Relaxed structures from a DFT study of a free-standing (-101) film of 8 cation layers cut from monoclinic (P21/c) ZrO2; with 1 HF taken up on each face per 35 Å² cell

They can include metastable forms, forms that only their symmetry keeps from distorting, and reference structures, such as a clean host or a free molecule. Many lattices were held, and may come from another functional. Learned potentials proposed many of the starting structures, and made any amorphous part.

A film (2 F, 2 H, 32 O and 16 Zr atoms), relaxed in r2SCAN+rVV10:
52
Lattice="5.2336 0 0 0 6.7597 0 0 0 32.3" pbc="T T F"
F 2.381 2.494 7.015
H 1.56 5.056 7.321
O 2.057 4.902 8.128
Zr 2.479 2.776 8.918
O 1.398 0.906 9.137
O 3.885 1.257 9.327
Zr 2.782 6.247 9.563
O 3.665 4.256 9.867
O 0.966 3.126 10.267
Zr 0.214 1.152 10.816
O 1.323 5.891 11.03
O 4.003 6.353 11.329
Zr 5.022 4.385 11.409
O 4.313 2.474 11.976
O 1.728 1.318 12.273
Zr 2.401 6.142 12.928
O 1.343 4.153 13.044
O 3.885 4.616 13.278
Zr 2.828 2.639 13.406
O 3.503 0.694 14.051
O 0.877 6.335 14.276
Zr 0.21 4.376 14.885
O 1.268 2.392 15.032
O 3.96 2.869 15.267
Zr 5.017 0.889 15.432
O 4.35 5.691 16.047
O 1.733 4.579 16.255
Zr 2.4 2.621 16.869
O 1.343 0.642 17.034
O 3.885 1.118 17.269
Zr 2.827 5.894 17.416
O 3.494 3.935 18.025
O 0.885 2.817 18.249
Zr 0.21 0.872 18.895
O 1.268 5.655 19.022
O 3.959 6.117 19.257
Zr 5.017 4.128 19.372
O 4.344 2.194 20.028
O 1.694 1.037 20.326
Zr 2.404 5.886 20.892
O 1.386 3.918 20.972
O 3.938 4.379 21.271
Zr 2.831 2.36 21.484
O 3.585 0.385 22.03
O 1.049 6.014 22.436
Zr 0.165 4.023 22.737
O 1.268 2.253 22.973
O 4.013 2.604 23.163
Zr 5.095 0.734 23.383
O 4.672 5.368 24.172
H 4.172 5.213 24.978
F 4.995 1.018 25.285
